Relaxed structures from a DFT study of these cases:
- an O vacancy with added N near the interface of amorphous Al2O3 on amorphous InGaZnO4
- an O vacancy near the interface of amorphous Al2O3 on amorphous InGaZnO4

They can include metastable forms and reference structures, such as a clean host or a free molecule. Learned potentials proposed many of the starting structures, and made any amorphous part.

A periodic cell (Al52Ga20In20NO157Zn20, charge +3), relaxed in HSE06:
270
Lattice="11 0 0 0 11 0 0 0 25.6374" pbc="T T T"
O 7.718 9.55 0.242
Ga 8.44 3.639 0.289
O 0.235 9.956 0.253
In 2.555 3.912 0.485
Zn 6.84 0.182 0.699
Zn 3.639 0.505 0.74
O 9.045 5.25 1.011
O 1.334 7.72 1.039
In 10.982 6.093 1.069
In 3.398 7.57 1.147
O 5.808 3.065 1.246
Ga 5.629 4.932 1.222
O 3.853 5.431 1.218
In 9.472 9.053 1.185
O 3.077 2.21 1.621
O 9.13 2.589 1.622
O 3.323 9.73 1.593
Zn 0.024 2.862 1.712
O 0.457 0.926 1.782
Zn 1.466 9.825 1.848
O 5.53 0.249 2.13
O 0.976 4.469 2.134
O 9.746 7.428 2.51
Ga 5.796 1.954 2.667
O 8.874 10.458 2.656
O 6.412 5.536 2.792
Zn 8.499 5.722 2.879
O 4.474 7.677 2.977
Ga 10.428 0.274 3.182
Ga 2.881 1.99 3.432
Zn 8.838 2.773 3.55
O 0.461 9.674 3.506
In 4.37 9.863 3.456
O 1.258 6.703 3.626
O 7.205 1.826 3.79
O 4.635 2.614 3.934
Ga 1.415 4.846 3.942
Ga 10.879 7.88 3.93
O 2.926 0.287 4.045
Zn 5.095 4.653 4.112
O 9.258 4.501 4.217
O 1.655 2.969 4.313
Zn 3.07 7.059 4.294
In 6.139 7.385 4.34
O 6.188 9.437 4.335
O 10.1 1.477 4.482
O 3.277 5.12 4.548
In 7.657 10.873 4.473
Zn 1.706 10.084 5.024
O 7.976 6.91 5.055
O 3.151 8.794 5.096
O 6.266 4.09 5.534
Ga 5.696 2.321 5.604
Zn 0.109 2.791 5.64
O 10.735 8.015 5.707
O 0.849 4.839 5.809
O 8.968 10.128 5.87
In 8.301 4.993 5.962
O 6.65 0.868 6.092
O 5.104 6.769 6.079
In 2.756 3.966 6.348
O 4.093 2.249 6.576
Zn 0.355 6.457 6.71
In 8.803 8.198 6.708
O 1.018 10.646 6.756
In 3.986 8.253 6.968
In 9.968 0.408 7.14
Zn 2.742 0.845 7.128
O 9.722 2.517 7.129
O 1.46 2.483 7.161
Zn 5.652 5.352 7.424
O 9.476 6.224 7.37
O 4.229 10.328 7.365
O 1.878 7.568 7.569
O 7.452 4.45 7.791
O 7.049 8.758 7.818
In 6.412 10.792 7.832
Ga 0.943 9.151 7.868
O 3.975 4.454 7.955
O 10.212 8.886 8.441
O 8.378 0.377 8.53
In 8.031 2.568 8.549
Ga 4.344 2.689 8.545
O 6.023 1.905 8.652
In 0.228 3.033 8.78
Zn 8.579 5.527 9.015
O 3.295 1.132 9.096
O 4.242 8.263 9.079
O 10.89 0.971 9.282
O 5.913 6.05 9.314
Ga 3.886 10.154 9.254
O 1.99 9.681 9.354
O 9.458 3.83 9.644
Zn 2.274 7.509 9.575
In 6.327 8.089 9.659
O 5.649 10.402 9.925
Zn 1.601 0.476 10
O 1.627 3.891 10.008
Ga 9.997 7.949 10.062
O 8.331 7.081 10.208
O 4.463 3.396 10.379
Ga 4.691 5.253 10.403
O 0.47 6.923 10.37
In 9.323 0.245 10.499
Zn 5.985 1.396 10.582
O 7.909 1.791 10.691
O 3.186 6.356 10.801
Ga 2.806 2.995 11.185
O 9.729 9.37 11.258
O 2.068 1.38 11.601
In 1.172 5.325 11.598
In 9.134 3.098 11.696
O 3.4 9.327 11.826
Zn 7.5 6.37 11.979
Ga 4.205 7.487 11.992
O 5.903 8.424 11.982
O 5.395 5.899 12.065
O 5.165 1.225 12.29
O 10.967 3.63 12.29
Zn 5.04 10.313 12.295
O 10.043 1.016 12.438
O 8.083 4.653 12.485
O 2.765 4.177 12.567
Ga 0.837 1.235 12.924
Ga 9.779 8.935 13.054
O 8.283 7.787 13.255
Ga 2.271 9.113 13.287
Zn 4.301 4.846 13.437
O 0.516 8.286 13.393
O 3.215 7.362 13.516
O 0.512 5.611 13.602
Ga 5.91 2.021 13.719
O 7.772 2.197 13.79
Ga 6.656 8.451 13.791
O 1.461 10.741 13.83
O 5.839 3.826 14.06
Al 0.029 3.984 14.078
Al 7.699 4.073 14.099
O 6.242 10.2 14.083
O 0.695 2.324 14.364
O 9.483 10.029 14.511
Al 0.61 6.982 14.6
In 9.294 1.14 14.781
O 9.388 3.811 14.859
O 7.423 5.566 15.104
O 3.015 9.232 15.125
O 5.703 7.6 15.241
Al 3.559 7.501 15.319
O 5.306 1.456 15.416
O 4.061 5.69 15.356
O 10.16 7.275 15.545
Al 1.821 10.445 15.566
O 1.904 6.759 15.733
Al 6.183 10.942 15.679
O 3.012 3.373 15.813
Al 5.762 5.691 15.826
O 0.639 4.245 15.95
Al 9.769 9.01 15.938
Al 8.625 6.52 16.029
Al 1.347 2.496 16.065
Al 2.382 5.032 16.066
O 7.822 0.354 16.24
O 2.167 0.961 16.302
O 8.155 8.277 16.34
Al 4.552 2.765 16.419
O 0.376 9.681 16.375
O 10.482 1.909 16.567
Al 9.801 3.633 16.659
O 5.681 4.115 16.812
O 5.509 9.765 16.805
Al 6.474 8.214 16.907
O 8.961 5.216 17.214
O 8.064 2.896 17.262
O 3.885 7.669 17.276
O 6.626 6.384 17.381
Al 7.245 4.41 17.595
Al 7.872 1.232 17.77
O 2.363 5.226 17.848
Al 4.12 9.324 17.781
O 2.653 10.163 17.774
O 4.215 1.928 17.94
O 1.528 2.584 18.048
Al 2.576 1.041 18.118
Al 0.915 9.569 18.077
Al 2.677 6.873 18.323
O 10.388 3.641 18.474
Al 10.854 1.848 18.568
O 1.284 7.905 18.578
O 6.439 0.62 18.652
O 6.697 8.49 18.693
O 10.189 9.142 18.686
O 0.772 0.21 18.826
O 9.277 0.942 18.797
Al 1.202 4.257 18.807
Al 7.21 6.801 19.127
Al 9.433 5.041 19.24
O 7.43 4.787 19.328
O 8.963 6.824 19.284
Al 10.647 7.501 19.386
Al 5.038 1.557 19.474
O 0.227 5.714 19.494
O 4.518 9.395 19.581
Al 6.352 10.011 19.675
Al 9.537 10.437 19.661
O 3.25 0.884 19.935
O 3.516 6.719 19.887
O 0.483 1.99 20.392
O 2.14 4.122 20.382
O 6.007 6.454 20.416
O 7.989 10.209 20.366
O 5.888 2.901 20.462
Al 1.008 0.277 20.647
Al 4.846 7.808 20.647
Al 6.187 4.703 20.801
O 5.555 0.417 20.904
O 9.601 4.628 20.941
O 2.002 9.742 20.868
Al 3.701 10.431 20.907
Al 2.99 5.518 21.072
O 10.883 7.638 21.141
O 10.397 10.539 21.179
O 6.159 8.881 21.369
Al 1.412 2.936 21.498
Al 10.992 5.75 21.559
Al 6.635 1.751 21.683
Al 1.519 8.189 21.763
O 4.445 4.76 21.854
Al 7.566 9.715 21.946
O 1.734 6.344 21.989
O 3.651 8.2 21.975
O 8.241 2.398 22.195
Al 8.871 4.161 22.427
O 7.15 4.838 22.395
O 1.14 0.631 22.459
O 2.811 2.453 22.564
O 0.48 3.945 22.556
O 3.861 10.765 22.804
O 7.197 0.217 22.93
Al 4.227 3.378 22.937
Al 10.821 10.508 22.879
O 9.814 5.842 23.028
O 5.568 2.184 23.091
O 8.584 8.925 23.152
O 0.709 8.991 23.279
Al 2.565 0.869 23.361
Al 5.468 0.172 23.549
Al 4.097 8.568 23.596
Al 9.356 7.336 23.719
Al 8.616 1.616 23.768
Al 6.719 5.645 23.87
O 10.029 0.558 24.118
O 5.65 9.353 24.052
O 9.337 3.492 24.168
N 5.131 6.807 24.198
Al 0.136 3.911 24.253
O 7.652 7.036 24.348
Al 7.264 8.762 24.44
O 4.194 3.556 24.691
O 2.846 8.347 24.763
O 2.167 0.524 24.992
Al 1.009 8.507 25.014
Al 5.753 2.608 25.087
O 1.06 5.114 25.138
O 5.194 0.833 25.169
O 7.515 1.932 25.152
O 6.691 4.502 25.203
O 10.281 7.688 25.167
O 0.593 2.583 25.348
O 5.17 6.846 25.419
Al 0.473 0.781 25.558

A periodic cell (Al52Ga20In20NO157Zn20, charge +3, net moment 2 μB), relaxed in HSE06:
270
Lattice="11 0 0 0 11 0 0 0 25.6374" pbc="T T T"
Ga 8.472 3.629 0.312
O 7.634 9.459 0.264
O 0.225 9.949 0.266
In 2.587 3.935 0.488
Zn 6.818 0.132 0.689
Zn 3.628 0.513 0.757
O 9.08 5.235 1.047
O 1.386 7.704 1.006
O 3.911 5.464 1.141
In 0.011 6.097 1.076
In 3.469 7.581 1.071
In 9.436 9.035 1.158
O 5.793 3.05 1.287
Ga 5.648 4.912 1.272
O 3.076 2.22 1.626
O 9.158 2.57 1.634
O 3.333 9.728 1.586
Zn 0.055 2.86 1.719
O 0.473 0.925 1.794
Zn 1.471 9.745 1.844
O 5.532 0.233 2.138
O 1.013 4.467 2.129
O 9.759 7.429 2.504
O 8.884 10.445 2.637
Ga 5.811 1.927 2.694
O 6.431 5.518 2.831
Zn 8.536 5.719 2.914
O 4.487 7.666 2.951
Ga 10.44 0.255 3.174
Ga 2.887 1.981 3.437
O 0.475 9.659 3.507
In 4.377 9.844 3.452
Zn 8.862 2.749 3.559
O 1.247 6.693 3.614
O 7.233 1.802 3.79
Ga 1.423 4.84 3.944
Ga 10.877 7.877 3.934
O 4.643 2.596 3.951
O 2.943 0.279 4.05
O 9.29 4.472 4.238
Zn 5.106 4.635 4.152
Zn 3.071 7.054 4.239
O 1.657 2.963 4.314
In 6.149 7.362 4.33
O 6.197 9.411 4.328
O 10.115 1.438 4.499
O 3.285 5.117 4.542
In 7.663 10.847 4.46
O 7.992 6.88 5.041
Zn 1.722 10.077 5.021
O 3.157 8.773 5.08
Ga 5.69 2.297 5.625
Zn 0.11 2.794 5.635
O 6.284 4.056 5.553
O 10.737 8.005 5.71
O 0.862 4.838 5.811
O 8.966 10.106 5.862
In 8.315 4.968 5.975
O 6.637 0.833 6.078
O 5.122 6.753 6.08
In 2.758 3.964 6.354
O 4.085 2.241 6.585
Zn 0.362 6.452 6.715
In 8.807 8.18 6.709
O 1.019 10.639 6.749
In 3.985 8.234 6.955
In 9.968 0.415 7.101
Zn 2.737 0.836 7.128
O 9.716 2.525 7.118
O 1.458 2.48 7.161
Zn 5.661 5.347 7.437
O 9.485 6.209 7.375
O 4.223 10.312 7.354
O 1.879 7.565 7.567
O 7.456 4.448 7.806
O 7.056 8.741 7.817
In 6.416 10.772 7.823
Ga 0.941 9.148 7.868
O 3.981 4.448 7.957
O 10.213 8.871 8.441
O 8.386 0.374 8.506
Ga 4.344 2.682 8.549
O 6.023 1.895 8.642
In 8.032 2.561 8.55
In 0.229 3.026 8.78
Zn 8.59 5.517 9.026
O 3.3 1.12 9.095
O 4.242 8.249 9.069
Ga 3.886 10.14 9.241
O 10.899 0.962 9.264
O 5.914 6.043 9.326
O 1.99 9.674 9.353
Zn 2.277 7.501 9.572
O 9.463 3.816 9.65
In 6.326 8.082 9.659
O 5.654 10.386 9.91
Zn 1.605 0.471 10
O 1.627 3.886 10.011
Ga 9.999 7.939 10.062
O 8.333 7.072 10.212
O 4.463 3.391 10.382
Ga 4.692 5.247 10.412
O 0.473 6.914 10.369
In 9.332 0.233 10.473
Zn 5.99 1.372 10.57
O 7.909 1.775 10.679
O 3.187 6.351 10.805
Ga 2.807 2.993 11.188
O 9.726 9.363 11.251
O 2.07 1.379 11.602
In 1.167 5.317 11.599
In 9.131 3.077 11.702
O 3.398 9.325 11.823
Zn 7.505 6.365 11.982
Ga 4.203 7.483 11.996
O 5.9 8.421 11.985
O 5.394 5.895 12.074
O 5.173 1.215 12.281
O 10.965 3.619 12.297
Zn 5.035 10.307 12.301
O 10.045 1.008 12.405
O 8.087 4.646 12.483
O 2.76 4.172 12.574
Ga 0.828 1.238 12.915
Ga 9.774 8.943 13.049
O 8.283 7.789 13.257
Ga 2.266 9.116 13.282
Zn 4.301 4.839 13.442
O 0.51 8.291 13.391
O 3.207 7.365 13.515
O 0.493 5.613 13.597
Ga 5.921 2.011 13.707
O 7.785 2.194 13.784
Ga 6.656 8.451 13.791
O 1.46 10.746 13.822
O 5.84 3.814 14.053
Al 0.015 3.986 14.081
Al 7.694 4.076 14.098
O 6.245 10.202 14.082
O 0.644 2.304 14.374
O 9.48 10.039 14.506
Al 0.605 6.984 14.594
In 9.303 1.147 14.794
O 9.376 3.82 14.871
O 7.414 5.575 15.099
O 3.012 9.238 15.123
O 5.698 7.608 15.243
Al 3.552 7.505 15.318
O 5.308 1.458 15.406
O 4.06 5.695 15.353
O 10.158 7.279 15.546
Al 1.819 10.452 15.559
O 1.899 6.76 15.726
Al 6.184 10.946 15.676
O 3.008 3.377 15.803
Al 5.758 5.708 15.832
O 0.638 4.248 15.941
Al 9.767 9.016 15.932
Al 8.62 6.525 16.022
Al 1.337 2.504 16.064
Al 2.382 5.037 16.066
O 7.819 0.362 16.248
O 2.16 0.972 16.291
O 8.153 8.283 16.332
Al 4.554 2.772 16.403
O 0.371 9.693 16.369
O 10.471 1.917 16.584
Al 9.787 3.638 16.668
O 5.677 4.125 16.806
O 5.508 9.773 16.804
Al 6.476 8.225 16.91
O 8.95 5.223 17.214
O 8.053 2.901 17.279
O 3.878 7.673 17.277
O 6.617 6.395 17.384
Al 7.234 4.419 17.602
Al 7.866 1.234 17.783
O 2.364 5.236 17.848
Al 4.115 9.33 17.77
O 2.652 10.178 17.764
O 4.223 1.932 17.926
O 1.525 2.599 18.04
Al 2.572 1.056 18.104
Al 0.91 9.588 18.071
Al 2.672 6.883 18.331
O 10.382 3.653 18.474
Al 10.845 1.856 18.566
O 1.283 7.925 18.572
O 6.442 0.617 18.68
O 6.708 8.503 18.691
O 10.183 9.162 18.685
O 0.778 0.228 18.815
O 9.269 0.942 18.811
Al 1.194 4.27 18.802
Al 7.201 6.812 19.135
Al 9.43 5.061 19.23
O 7.422 4.806 19.331
O 8.958 6.842 19.278
Al 10.643 7.519 19.372
Al 5.039 1.569 19.467
O 0.222 5.736 19.471
O 4.507 9.398 19.567
Al 6.35 9.996 19.695
Al 9.515 10.436 19.679
O 3.241 0.918 19.918
O 3.497 6.734 19.909
O 0.469 2.001 20.381
O 5.911 2.898 20.448
O 2.116 4.131 20.386
O 5.997 6.464 20.425
O 7.979 10.212 20.412
Al 1 0.293 20.635
Al 4.825 7.812 20.68
Al 6.184 4.71 20.808
O 5.51 0.419 20.926
O 9.602 4.656 20.931
O 2.008 9.771 20.866
Al 3.701 10.463 20.854
Al 2.981 5.513 21.081
O 10.893 7.661 21.123
O 10.403 10.548 21.179
O 6.135 8.898 21.346
Al 1.388 2.943 21.498
Al 10.979 5.785 21.549
Al 6.666 1.757 21.662
O 4.447 4.74 21.829
Al 1.526 8.196 21.753
O 1.722 6.344 21.99
O 3.627 8.236 22.002
Al 7.53 9.705 21.994
O 8.266 2.415 22.19
O 1.137 0.668 22.449
Al 8.904 4.166 22.426
O 7.151 4.813 22.406
O 2.807 2.482 22.564
O 0.437 3.92 22.566
O 3.826 10.776 22.848
O 7.225 0.266 22.906
Al 4.241 3.382 22.94
Al 10.832 10.533 22.876
O 9.819 5.864 23.016
O 5.569 2.167 23.068
O 8.485 8.88 23.205
O 0.715 9.014 23.268
Al 2.534 0.93 23.382
Al 5.505 0.258 23.535
Al 3.947 8.986 23.524
Al 9.328 7.333 23.744
Al 8.604 1.603 23.761
Al 6.753 5.574 23.908
O 5.629 9.428 23.967
O 10.024 0.552 24.119
O 9.33 3.508 24.187
Al 0.136 3.897 24.268
N 5.119 6.578 24.274
O 7.68 6.949 24.39
Al 7.116 8.628 24.492
O 4.21 3.517 24.695
O 2.85 8.449 24.74
O 2.157 0.519 24.998
Al 1.008 8.52 25.005
Al 5.763 2.607 25.138
O 1.074 5.101 25.138
O 5.189 0.842 25.178
O 7.515 1.913 25.161
O 10.294 7.687 25.166
O 6.714 4.466 25.264
O 5.31 7.221 25.319
O 0.586 2.567 25.352
Al 0.465 0.771 25.582
